Relaxed structures from a DFT study of C on As's site next to interstitial H in AlAs (F-43m)

They can include metastable forms and reference structures, such as a clean host or a free molecule. Learned potentials proposed many of the starting structures, and made any amorphous part.

A periodic cell (Al128As127CH), relaxed in HSE06:
257
Lattice="-11.3649 11.3649 11.3649 11.3649 -11.3649 11.3649 11.3649 11.3649 -11.3649" pbc="T T T"
Al 11.661 8.676 -8.676
Al 8.527 11.325 -8.503
As 10.039 9.917 -7.184
As 7.119 7.11 -7.11
As 12.802 7.12 -7.12
As 7.113 12.78 -7.105
Al 5.695 5.687 -5.687
Al 11.374 5.705 -5.705
Al 8.579 8.536 -5.734
Al 5.688 11.364 -5.68
As 7.104 4.262 -4.262
As 12.782 4.272 -4.272
As 4.269 7.102 -4.264
As 9.951 7.109 -4.271
As 7.134 9.938 -4.29
As 4.265 12.788 -4.26
Al 5.702 8.526 -2.857
Al 5.688 2.837 -2.837
Al 11.363 2.848 -2.848
Al 17.039 2.845 -2.845
Al 2.849 5.684 -2.836
Al 8.529 5.687 -2.849
Al 14.202 5.681 -2.84
Al 11.37 8.529 -2.849
Al 2.843 11.367 -2.84
Al 8.526 11.364 -2.847
Al 5.677 14.214 -2.835
Al 2.829 17.099 -2.786
As 7.098 1.414 -1.413
As 12.783 1.424 -1.424
As 18.459 1.421 -1.421
As 4.259 4.251 -1.414
As 9.94 4.262 -1.422
As 15.623 4.261 -1.417
As 1.424 7.105 -1.42
As 7.104 7.099 -1.423
As 12.782 7.104 -1.42
As 4.272 9.942 -1.431
As 9.945 9.943 -1.422
As 1.422 12.787 -1.42
As 7.103 12.787 -1.424
As 4.256 15.636 -1.413
As 1.448 18.549 -1.326
Al 5.656 0 0
Al 11.362 0.002 -0.002
Al 17.038 -0.002 0.003
Al 2.861 2.837 0.04
Al 8.518 2.838 0.001
Al 14.202 2.84 0.002
Al 0.002 5.691 0.003
Al 5.684 5.676 0.001
Al 11.362 5.682 -0.001
Al 2.848 8.527 -0.002
Al 8.525 8.521 -0.002
Al 5.683 11.366 -0.003
Al 2.836 14.214 0.006
Al 0 17.073 0
H 0.97 -0.966 0.966
As 7.089 -1.423 1.423
As 12.786 -1.419 1.419
As 18.461 -1.421 1.421
As 4.181 1.326 1.449
As 9.942 1.42 1.422
As 15.624 1.421 1.425
As 7.074 4.23 1.427
As 1.421 4.268 1.421
As 12.783 4.262 1.422
As -1.421 7.106 1.425
As 4.264 7.102 1.42
As 9.934 7.092 1.423
As 1.418 9.943 1.419
As 7.103 9.943 1.418
As -1.42 12.787 1.422
As 4.26 12.785 1.418
As 1.423 15.64 1.423
As -1.326 18.549 1.448
C 1.614 -1.614 1.614
Al 2.69 -0.297 2.69
Al 11.363 -2.838 2.839
Al 17.045 -2.845 2.846
Al 8.515 -0.006 2.836
Al 14.203 0.002 2.849
Al 5.631 2.786 2.829
Al 11.362 2.84 2.844
Al 17.045 2.836 2.849
Al -2.837 5.684 2.849
Al 2.845 5.684 2.845
Al 8.507 5.662 2.839
Al 14.205 5.68 2.843
Al -0.002 8.527 2.849
Al 5.684 8.522 2.841
Al 11.363 8.516 2.838
Al -2.84 11.367 2.844
Al 2.838 11.367 2.839
Al 8.524 11.363 2.838
Al 0.005 14.214 2.836
Al 5.684 14.205 2.838
Al -2.786 17.099 2.829
Al 5.684 -2.859 2.859
Al 0.039 2.837 2.862
Al 2.859 17.045 2.859
As 4.245 -1.438 4.246
As 1.448 1.326 4.181
As 7.116 -4.271 4.271
As 12.788 -4.258 4.258
As 9.944 -1.418 4.261
As 15.628 -1.419 4.265
As 7.093 1.414 4.256
As 12.788 1.431 4.273
As 4.254 4.246 4.255
As -1.415 4.251 4.26
As 9.941 4.26 4.266
As 15.627 4.264 4.27
As -4.264 7.102 4.27
As 1.419 7.102 4.265
As 7.101 7.095 4.263
As 12.784 7.1 4.264
As -1.431 9.942 4.273
As 4.257 9.941 4.258
As 9.944 9.94 4.26
As -4.26 12.788 4.266
As 1.417 12.785 4.261
As 7.104 12.782 4.259
As -1.414 15.637 4.256
As 4.27 15.613 4.271
Al 2.828 2.786 5.631
Al 5.685 -5.686 5.686
Al 11.362 -5.674 5.674
Al 2.859 -2.859 5.685
Al 8.525 -2.838 5.685
Al 14.207 -2.841 5.685
Al 0 0 5.657
Al 5.66 -0.009 5.661
Al 11.363 0.003 5.683
Al -2.838 2.837 5.689
Al 8.515 2.836 5.678
Al 14.203 2.857 5.703
Al -5.688 5.687 5.696
Al 0 5.676 5.685
Al 5.677 5.669 5.678
Al 11.365 5.68 5.689
Al -2.858 8.526 5.703
Al 2.84 8.522 5.685
Al 8.528 8.516 5.681
Al -5.68 11.365 5.689
Al -0.003 11.366 5.683
Al 5.673 11.367 5.674
Al -2.836 14.214 5.678
Al 2.837 14.205 5.685
As 7.106 -7.106 7.107
As 12.795 -7.089 7.09
As 4.27 -4.271 7.117
As 9.947 -4.258 7.105
As 1.423 -1.423 7.089
As 7.093 -1.417 7.094
As 12.787 -1.418 7.104
As -1.414 1.414 7.098
As 4.256 1.414 7.094
As 9.943 1.424 7.103
As 1.426 4.23 7.074
As -4.262 4.262 7.105
As 7.102 4.26 7.103
As 12.791 4.291 7.135
As -7.111 7.11 7.119
As -1.424 7.1 7.105
As 4.262 7.095 7.101
As 9.95 7.105 7.114
As -4.291 9.938 7.135
As 1.418 9.943 7.104
As 7.089 9.934 7.089
As -7.106 12.78 7.114
As -1.425 12.787 7.103
As 4.258 12.782 7.105
Al 11.354 -8.491 8.491
Al 8.519 -5.674 8.52
Al 5.684 -2.838 8.525
Al 11.366 -2.837 8.525
Al 2.836 -0.006 8.516
Al 8.517 0.002 8.518
Al 0 2.838 8.518
Al 5.677 2.836 8.516
Al 11.365 2.847 8.527
Al -2.85 5.687 8.529
Al 2.838 5.662 8.508
Al 8.527 5.676 8.528
Al -0.003 8.521 8.525
Al 5.68 8.516 8.529
Al 11.404 8.503 8.528
Al -8.504 11.325 8.528
Al -2.847 11.364 8.527
Al 2.837 11.363 8.525
Al 8.49 11.375 8.491
Al -5.734 8.536 8.579
As 12.816 -9.908 9.908
As 9.943 -7.095 9.944
As 7.104 -4.258 9.948
As 4.26 -1.418 9.945
As 9.941 -1.418 9.941
As 1.422 1.42 9.943
As 7.103 1.424 9.943
As -1.422 4.262 9.941
As 4.265 4.26 9.942
As 1.423 7.092 9.934
As -1.423 9.943 9.945
As 4.259 9.94 9.944
As 9.907 9.912 9.908
As 9.951 4.267 9.952
As -4.272 7.109 9.951
As 7.113 7.105 9.95
As -7.184 9.917 10.039
Al 11.078 -11.08 11.08
Al 8.49 -8.491 11.355
Al 5.673 -5.673 11.363
Al 2.838 -2.838 11.363
Al 8.524 -2.837 11.367
Al -0.002 0.002 11.363
Al 5.683 0.003 11.364
Al 11.363 0.002 11.363
Al -2.848 2.847 11.364
Al 2.843 2.84 11.363
Al 8.526 2.847 11.366
Al -5.705 5.704 11.374
Al -0.002 5.682 11.362
Al 5.688 5.68 11.366
Al -2.85 8.529 11.371
Al 2.838 8.516 11.363
Al 8.527 8.503 11.405
Al -8.675 8.675 11.661
As 9.907 -9.908 12.818
As 7.089 -7.089 12.796
As 4.257 -4.257 12.789
As 1.418 -1.419 12.787
As 7.103 -1.418 12.787
As -1.424 1.424 12.784
As 4.272 1.431 12.788
As -4.272 4.272 12.782
As 1.422 4.261 12.783
As 7.134 4.291 12.792
As -7.12 7.119 12.803
As -1.421 7.104 12.783
As 4.263 7.1 12.785
Al 5.684 -2.841 14.208
Al 2.848 0.002 14.203
Al 0.002 2.84 14.203
Al 5.702 2.857 14.204
Al -2.84 5.68 14.203
Al 2.842 5.68 14.206
As 4.264 -1.419 15.629
As 1.424 1.421 15.625
As -1.418 4.26 15.624
As 4.269 4.264 15.628
Al 2.845 -2.845 17.046
Al 0.002 -0.002 17.039
Al -2.845 2.845 17.039
Al 2.849 2.836 17.046
As 1.421 -1.421 18.462
As -1.422 1.421 18.46

A periodic cell (Al128As127CH, charge -2), relaxed in HSE06:
257
Lattice="-11.3649 11.3649 11.3649 11.3649 -11.3649 11.3649 11.3649 11.3649 -11.3649" pbc="T T T"
Al 8.524 11.368 -8.523
As 9.946 9.945 -7.103
As 7.104 12.788 -7.102
Al 8.524 8.521 -5.683
Al 14.2 8.52 -5.68
Al 5.683 11.368 -5.68
As 4.261 7.1 -4.263
As 9.942 7.098 -4.261
As 7.108 9.946 -4.258
As 4.262 12.79 -4.262
Al 8.514 5.667 -2.85
Al 17.046 2.861 -2.822
Al 2.837 5.68 -2.837
Al 14.202 5.678 -2.838
Al 5.683 8.52 -2.843
Al 11.366 8.52 -2.834
Al 2.843 11.369 -2.841
Al 8.535 11.364 -2.83
Al 5.685 14.221 -2.842
As 4.252 15.659 -1.453
As 1.423 1.428 -1.42
As 18.47 1.425 -1.417
As 4.268 4.233 -1.45
As 9.941 4.257 -1.425
As 15.633 4.291 -1.392
As 1.417 7.106 -1.413
As 7.105 7.099 -1.424
As 12.788 7.096 -1.422
As 4.265 9.945 -1.419
As 9.961 9.948 -1.405
As 1.419 12.787 -1.42
As 7.107 12.791 -1.42
As 1.433 18.465 -1.43
Al 17.048 0.004 0.002
Al 2.837 2.846 -0.003
Al 8.514 2.832 -0.015
Al 14.202 2.845 -0.004
Al 5.681 5.663 -0.019
Al 11.358 5.685 0.002
Al 2.841 8.526 0.004
Al 8.536 8.515 0.004
Al 14.209 8.514 0.015
Al 5.691 11.366 0.002
Al 2.847 14.226 -0.02
Al 0.01 17.052 -0.011
As 4.261 1.42 1.417
As 9.942 1.422 1.415
As 15.626 1.425 1.422
As 1.417 4.27 1.423
As 7.105 4.258 1.417
As 12.788 4.261 1.413
As 4.268 7.096 1.413
As 9.956 7.113 1.43
As 1.418 9.945 1.424
As 7.114 9.946 1.422
As 4.262 12.795 1.411
As 1.419 15.626 1.42
Al 2.835 0.004 2.839
Al 8.524 0 2.838
Al 14.2 0.002 2.838
Al 5.683 2.84 2.837
Al 11.366 2.849 2.837
Al -0.017 2.859 2.846
Al 2.841 5.687 2.843
Al 8.536 5.686 2.832
Al 14.209 5.698 2.832
Al -0.015 8.533 2.85
Al 5.692 8.521 2.838
Al 11.441 8.526 2.844
Al 2.843 11.369 2.838
Al -0.008 14.202 2.838
Al 5.691 14.204 2.84
Al 2.843 17.047 2.837
Al -0.001 19.885 2.837
Al 17.041 2.855 2.853
Al 8.554 11.353 2.853
As 4.259 -1.42 4.262
As 9.946 -1.42 4.262
As 15.624 -1.42 4.262
As 1.413 1.431 4.261
As 7.108 1.425 4.263
As 12.785 1.424 4.263
As -1.447 4.289 4.258
As 4.265 4.264 4.263
As 9.96 4.278 4.266
As 15.635 4.278 4.266
As 1.418 7.106 4.262
As 7.114 7.105 4.263
As 12.848 7.113 4.267
As -1.442 9.945 4.262
As 4.266 9.945 4.262
As 9.985 9.944 4.262
As 1.418 12.783 4.261
As 7.114 12.784 4.26
As -1.447 15.6 4.265
As 4.265 15.625 4.261
As -4.261 18.466 4.261
As 1.413 18.458 4.263
Al 5.683 -5.68 5.686
Al 8.524 -2.84 5.685
Al 14.2 -2.843 5.686
Al -0.001 0.004 5.687
Al 5.683 0.003 5.685
Al 11.364 0.004 5.686
Al 2.843 2.842 5.686
Al -2.851 2.857 5.688
Al 8.535 2.852 5.681
Al 14.213 2.858 5.675
Al -0.008 5.687 5.686
Al 5.691 5.685 5.684
Al 11.415 5.712 5.668
Al -2.881 8.52 5.687
Al 2.843 8.52 5.686
Al 8.554 8.536 5.671
Al -0.015 11.356 5.674
Al 5.692 11.368 5.685
Al -2.898 14.152 5.66
Al 2.841 14.202 5.681
Al -0.017 17.03 5.678
As -4.337 9.957 7.036
As 7.105 -7.099 7.107
As 12.788 -7.102 7.11
As 4.261 -4.26 7.107
As 9.942 -4.262 7.109
As 1.42 -1.419 7.106
As 7.104 -1.419 7.105
As 12.778 -1.422 7.113
As -1.422 1.429 7.105
As 4.262 1.421 7.108
As 9.943 1.423 7.111
As -4.278 4.281 7.094
As 1.419 4.263 7.104
As 7.107 4.263 7.108
As 12.798 4.272 7.107
As -1.429 7.106 7.101
As 4.262 7.094 7.112
As 9.967 7.11 7.096
As 1.418 9.944 7.1
As 7.114 9.943 7.101
As -1.438 12.776 7.093
As 4.268 12.794 7.111
As -4.272 15.611 7.094
As 1.417 15.619 7.1
Al 14.248 5.763 8.444
Al 8.514 -5.673 8.539
Al 5.676 -2.83 8.537
Al 11.348 -2.837 8.542
Al 2.848 -0.007 8.541
Al 8.514 0.006 8.539
Al 0.01 2.837 8.535
Al 5.685 2.84 8.538
Al 11.375 2.853 8.519
Al -2.848 5.682 8.524
Al 2.846 5.663 8.543
Al 8.541 5.692 8.514
Al -5.717 8.496 8.453
Al -0.008 8.521 8.52
Al 5.691 8.523 8.521
Al 11.415 8.538 8.495
Al -2.898 11.343 8.47
Al 2.841 11.363 8.52
Al 8.536 11.374 8.52
Al -5.705 14.143 8.46
Al -0.015 14.196 8.513
As 9.941 -7.098 9.949
As -1.42 4.262 9.945
As 9.945 4.263 9.944
As -4.278 7.112 9.925
As 1.419 7.102 9.943
As 7.107 7.098 9.943
As -7.095 9.94 9.928
As -1.447 9.948 9.917
As 4.265 9.944 9.943
As 9.96 9.941 9.928
As -4.272 12.777 9.929
As 1.417 12.783 9.937
As 7.093 -4.252 9.96
As 4.27 -1.416 9.961
As 9.918 -1.424 9.971
As 1.433 1.424 9.954
As 7.087 1.412 9.964
As 4.252 4.23 9.976
Al -8.517 8.531 11.348
Al -2.851 8.518 11.349
Al -0.017 11.361 11.347
Al 8.514 -8.508 11.374
Al 11.35 -5.671 11.376
Al 5.66 -5.619 11.428
Al 8.467 -2.819 11.419
Al 0.051 -0.014 11.394
Al 5.648 0.028 11.435
Al 11.357 0.004 11.369
Al -2.824 2.832 11.375
Al 2.883 2.762 11.445
Al 8.517 2.842 11.364
Al -5.68 5.684 11.351
Al 0.01 5.671 11.369
Al 5.685 5.669 11.366
Al 2.843 8.52 11.365
Al 8.535 8.525 11.354
Al -5.689 11.354 11.352
As 9.942 -9.938 12.785
As 7.093 -7.087 12.795
As 9.927 -4.252 12.795
As 1.484 -1.416 12.796
As -1.398 1.414 12.792
As 9.936 1.418 12.788
As 7.087 4.243 12.794
As -4.258 4.261 12.781
As 1.433 4.252 12.782
As -7.103 7.103 12.781
As -1.422 7.101 12.778
As 4.262 7.099 12.786
As 9.943 7.096 12.783
As -9.945 9.943 12.783
As -4.261 9.943 12.784
As 1.413 9.946 12.776
As 7.108 9.943 12.782
As 4.281 -4.174 12.873
As 7.028 -1.432 12.853
As 4.168 1.283 12.924
Al 8.467 -5.628 14.229
Al 8.484 0.004 14.202
Al 0.051 2.812 14.221
Al 5.648 2.771 14.178
Al -2.83 5.672 14.207
Al 2.848 5.666 14.213
Al 8.514 5.667 14.2
Al -5.682 8.521 14.204
Al -0.001 8.52 14.202
Al 5.683 8.521 14.204
Al 5.461 -2.575 14.472
Al 2.909 -0.43 14.637
As 7.028 -4.194 15.615
H 1.769 -1.42 15.627
C 4.36 -1.42 15.627
As 1.484 1.411 15.622
As 7.028 1.354 15.639
As -1.404 4.246 15.623
As 4.27 4.246 15.622
As -4.257 7.099 15.625
As 1.42 7.1 15.626
Al 2.909 -2.41 16.617
Al 5.461 -0.266 16.781
Al 0.076 -0.003 17.045
Al 5.676 5.669 17.036
Al 5.648 -5.612 17.075
Al -2.829 2.838 17.056
Al 2.844 2.826 17.057
Al 0.001 5.676 17.052
As 4.168 -4.123 18.33
As 4.281 1.333 18.381
As 1.483 -1.425 18.458
As -1.409 1.411 18.459
Al 2.844 0.01 19.873
Al -0.007 2.839 19.887
Al 0.001 0.005 22.723

A periodic cell (Al128As127CH), relaxed in DD-r2SCAN (12.1% exact exchange):
257
Lattice="-11.335 11.335 11.335 11.335 -11.335 11.335 11.335 11.335 -11.335" pbc="T T T"
Al 11.622 8.652 -8.652
Al 8.505 11.297 -8.481
As 10.009 9.892 -7.162
As 7.1 7.091 -7.091
As 12.768 7.102 -7.102
As 7.095 12.746 -7.086
Al 5.68 5.672 -5.672
Al 11.344 5.69 -5.69
Al 8.555 8.512 -5.717
Al 5.674 11.334 -5.664
As 7.086 4.25 -4.25
As 12.748 4.26 -4.26
As 4.258 7.083 -4.252
As 9.925 7.089 -4.26
As 7.115 9.912 -4.278
As 4.254 12.754 -4.248
Al 5.673 2.83 -2.829
Al 11.333 2.84 -2.84
Al 16.994 2.837 -2.837
Al 2.841 5.669 -2.828
Al 8.507 5.672 -2.841
Al 14.165 5.665 -2.832
Al 5.687 8.503 -2.849
Al 11.34 8.506 -2.84
Al 2.836 11.336 -2.832
Al 8.504 11.334 -2.838
Al 5.663 14.176 -2.828
Al 2.822 17.052 -2.779
As 1.446 1.448 -1.448
As 7.079 1.41 -1.41
As 12.749 1.42 -1.419
As 18.411 1.417 -1.417
As 4.249 4.24 -1.411
As 15.582 4.249 -1.413
As 9.914 4.25 -1.417
As 1.42 7.086 -1.416
As 7.086 7.08 -1.419
As 12.749 7.085 -1.416
As 4.261 9.915 -1.426
As 9.919 9.916 -1.418
As 1.418 12.753 -1.416
As 7.084 12.752 -1.42
As 4.245 15.595 -1.409
As 1.442 18.497 -1.325
Al 5.643 -0.001 0.001
Al 11.333 0.001 -0.001
Al 16.994 -0.003 0.003
Al 2.853 2.829 0.038
Al 8.496 2.83 0.001
Al 14.165 2.832 0.002
Al 0.002 5.675 0.003
Al 5.67 5.661 0.001
Al 11.332 5.666 -0.001
Al 2.841 8.504 -0.001
Al 8.502 8.498 -0.001
Al 5.668 11.336 -0.002
Al 2.829 14.176 0.006
Al 0 17.027 0.001
H 0.961 -0.962 0.962
As 7.072 -1.42 1.42
As 12.753 -1.416 1.416
As 18.414 -1.418 1.418
As 4.172 1.325 1.443
As -1.449 1.448 1.447
As 9.916 1.416 1.419
As 15.583 1.417 1.421
As 7.056 4.22 1.423
As 12.749 4.25 1.419
As 1.417 4.255 1.418
As -1.417 7.086 1.421
As 4.253 7.083 1.416
As 9.908 7.073 1.42
As 1.415 9.917 1.416
As 7.085 9.916 1.415
As -1.416 12.753 1.419
As 4.25 12.751 1.415
As 1.419 15.598 1.42
As -1.326 18.497 1.443
C 1.608 -1.609 1.609
Al 2.683 -0.288 2.683
Al 11.333 -2.832 2.832
Al 17 -2.838 2.838
Al 8.494 -0.006 2.83
Al 14.165 0.001 2.841
Al 5.617 2.779 2.823
Al 11.333 2.832 2.837
Al 17.001 2.828 2.842
Al 8.485 5.648 2.832
Al -2.829 5.669 2.842
Al 2.837 5.669 2.838
Al 14.168 5.665 2.836
Al -0.002 8.504 2.841
Al 5.67 8.499 2.834
Al 11.333 8.494 2.831
Al -2.833 11.336 2.837
Al 2.831 11.336 2.832
Al 8.502 11.333 2.831
Al 0.005 14.176 2.83
Al 5.669 14.167 2.831
Al -2.78 17.052 2.823
Al 5.669 -2.851 2.851
Al 0.037 2.829 2.854
Al 2.85 17.001 2.851
As 12.754 -4.247 4.248
As 4.232 -1.433 4.233
As 1.442 1.325 4.173
As 7.075 1.409 4.246
As -1.411 4.24 4.249
As 4.243 4.235 4.244
As 4.247 9.915 4.248
As 9.918 9.914 4.249
As 7.085 12.748 4.248
As -1.41 15.595 4.246
As 7.097 -4.26 4.26
As 9.918 -1.415 4.25
As 15.587 -1.416 4.254
As 12.754 1.426 4.262
As 9.915 4.248 4.255
As 15.586 4.252 4.259
As -4.253 7.083 4.259
As 1.416 7.083 4.254
As 7.082 7.076 4.252
As 12.75 7.081 4.252
As -1.427 9.915 4.262
As -4.249 12.754 4.255
As 1.414 12.751 4.25
As 4.259 15.573 4.26
Al 0 -0.001 5.643
Al 5.645 -0.01 5.645
Al 2.822 2.779 5.618
Al 5.67 -5.671 5.671
Al 11.333 -5.66 5.66
Al 2.85 -2.851 5.67
Al 8.502 -2.831 5.67
Al 14.17 -2.834 5.671
Al 11.334 0.002 5.669
Al -2.83 2.83 5.674
Al 8.493 2.828 5.663
Al 14.166 2.849 5.688
Al -5.673 5.672 5.681
Al 0 5.661 5.671
Al 5.662 5.654 5.663
Al 11.335 5.665 5.674
Al -2.849 8.503 5.688
Al 2.833 8.499 5.671
Al 8.506 8.493 5.666
Al -5.665 11.334 5.674
Al -0.003 11.336 5.669
Al 5.66 11.336 5.66
Al -2.828 14.176 5.663
Al 2.831 14.167 5.67
As 7.087 -7.088 7.088
As 12.761 -7.073 7.073
As 4.259 -4.26 7.097
As 9.921 -4.248 7.086
As 1.419 -1.42 7.073
As 7.074 -1.414 7.075
As 12.753 -1.415 7.085
As -1.41 1.41 7.08
As 4.245 1.409 7.075
As 9.917 1.42 7.085
As 1.423 4.22 7.057
As 7.084 4.248 7.085
As -4.251 4.25 7.087
As 12.758 4.278 7.115
As -7.092 7.091 7.1
As -1.419 7.08 7.087
As 4.251 7.076 7.083
As 9.924 7.086 7.095
As -4.279 9.912 7.115
As 1.414 9.916 7.085
As 7.072 9.908 7.073
As -7.086 12.746 7.095
As 4.247 12.748 7.086
As -1.421 12.752 7.085
Al 11.325 -8.471 8.472
Al 8.498 -5.66 8.498
Al 5.669 -2.831 8.503
Al 11.337 -2.83 8.503
Al 2.829 -0.006 8.494
Al 8.495 0.001 8.495
Al 0 2.83 8.497
Al 5.663 2.828 8.494
Al 11.335 2.839 8.505
Al 2.831 5.648 8.486
Al -2.842 5.672 8.507
Al 8.505 5.661 8.506
Al -0.002 8.498 8.503
Al 5.666 8.493 8.507
Al 11.372 8.481 8.506
Al -8.482 11.297 8.506
Al -2.839 11.334 8.505
Al 2.83 11.333 8.503
Al 8.471 11.345 8.472
Al -5.718 8.512 8.556
As 9.917 -7.077 9.918
As 7.085 -4.248 9.922
As 4.25 -1.415 9.919
As 9.915 -1.415 9.916
As 1.418 1.416 9.917
As 7.084 1.42 9.918
As 4.254 4.248 9.916
As -1.418 4.25 9.915
As 9.925 4.255 9.925
As -4.26 7.089 9.926
As 1.419 7.073 9.909
As 7.095 7.086 9.924
As -1.419 9.916 9.919
As 4.248 9.914 9.919
As 9.886 9.889 9.887
As -7.163 9.892 10.01
Al 11.073 -11.073 11.074
Al 8.471 -8.471 11.325
Al 5.66 -5.66 11.334
Al 2.831 -2.832 11.334
Al 8.502 -2.83 11.337
Al -0.002 0.001 11.333
Al 5.668 0.002 11.334
Al 11.333 0.002 11.334
Al -2.84 2.84 11.334
Al 2.836 2.832 11.334
Al 8.504 2.839 11.336
Al -5.69 5.69 11.345
Al -0.001 5.666 11.333
Al 5.673 5.665 11.336
Al -2.841 8.506 11.341
Al 2.831 8.494 11.334
Al 8.505 8.481 11.373
Al -8.652 8.652 11.623
As -4.261 4.26 12.749
As -1.417 7.085 12.75
As 7.072 -7.073 12.762
As 4.247 -4.247 12.755
As 1.415 -1.416 12.753
As 7.085 -1.415 12.754
As -1.42 1.42 12.75
As 4.261 1.426 12.755
As 1.418 4.25 12.75
As 7.115 4.278 12.758
As -7.103 7.102 12.769
As 4.252 7.081 12.751
Al 5.67 -2.834 14.171
Al 2.841 0.001 14.166
Al 0.002 2.832 14.166
Al 5.687 2.849 14.167
Al -2.833 5.665 14.166
Al 2.835 5.665 14.169
As 4.253 -1.416 15.587
As 1.42 1.417 15.584
As -1.414 4.249 15.583
As 4.258 4.252 15.587
Al 2.837 -2.838 17.001
Al 0.002 -0.003 16.995
Al -2.837 2.837 16.995
Al 2.841 2.828 17.001
As 1.417 -1.418 18.415
As -1.418 1.417 18.412
